Relaxed point defects in ScTi4N6 (C2/m)

Each is one defect in a periodic cell, named by the atoms that it adds and removes. Nearby atoms may have rearranged, and its site needn't be the most stable one. Unless it was free, the lattice is the bulk crystal's, which may come from another functional.

One N vacancy (N47Sc8Ti32), relaxed in r2SCAN:
87
Lattice="-3.4922 0 9.7254 10.3944 0 -0.0238 -5.1972 9.0947 0.0119" pbc="T T T"
Ti 2.582 1.526 0.01
Ti -2.615 7.569 0.022
N 8.658 0 1.235
N 0.886 1.646 1.238
N 6.084 1.645 1.218
N -1.696 2.903 1.222
N 3.483 2.895 1.234
N 6.044 4.544 1.223
N 0.846 4.551 1.235
N -1.714 6.2 1.246
N 3.502 6.192 1.21
N -4.311 7.449 1.25
N 0.886 7.45 1.23
N 3.382 0 1.264
Ti -0.943 1.548 2.336
Ti 4.254 7.547 2.324
Sc 6.917 0 2.401
Ti 4.308 1.455 2.431
Ti 1.726 3.072 2.428
Ti 6.881 3.1 2.428
Sc 4.311 4.534 2.4
Sc -0.887 4.56 2.412
Ti -3.471 6.023 2.44
Ti 1.684 5.994 2.44
Ti -0.889 7.64 2.443
Sc 1.7 0 2.454
N 5.211 0 3.622
N 7.765 1.646 3.59
N 2.55 1.653 3.625
N -0.059 2.841 3.618
N 5.164 2.91 3.61
N -2.585 4.547 3.635
N 2.612 4.548 3.623
N -0.034 6.185 3.622
N 5.138 6.254 3.606
N -2.647 7.442 3.636
N 2.568 7.449 3.602
Ti 6.06 1.528 4.846
Ti 3.494 3.027 4.844
Ti 3.462 6.1 4.844
Ti -1.735 2.995 4.856
Ti -1.703 6.067 4.855
Ti 0.863 7.567 4.857
Ti 0.914 1.653 4.954
Ti -4.284 7.442 4.966
N 1.666 0 6.038
N 6.909 0 6.062
N 4.36 1.647 6.081
N -0.828 1.657 6.092
N -3.443 2.894 6.097
N 1.771 2.907 6.089
N -0.9 4.546 6.089
N 4.297 4.549 6.077
N -3.426 6.188 6.101
N 1.754 6.2 6.085
N -6.025 7.438 6.104
N -0.838 7.448 6.093
Sc -0.015 0 7.288
Sc 5.191 0 7.262
Ti 2.605 1.443 7.286
Ti -2.626 1.455 7.294
Ti 5.187 3.085 7.27
Sc 2.576 4.537 7.278
Sc -2.622 4.558 7.29
Ti -0.01 6.01 7.282
Ti 2.571 7.64 7.282
Ti -2.593 7.651 7.298
Ti -0.061 3.098 7.353
Ti -5.258 5.997 7.365
N -1.737 0 8.489
N 3.474 0 8.481
N 0.808 1.644 8.493
N 6.016 1.646 8.458
N -1.784 2.908 8.484
N 3.404 2.902 8.476
N -4.339 4.549 8.495
N 0.858 4.545 8.483
N -1.793 6.193 8.488
N 3.413 6.186 8.472
N 0.819 7.448 8.47
N -4.389 7.451 8.505
Ti 4.289 1.519 9.67
Ti -3.469 3.017 9.704
Ti 1.711 2.983 9.712
Ti -3.486 6.112 9.724
Ti 1.728 6.077 9.692
Ti -0.908 7.575 9.682
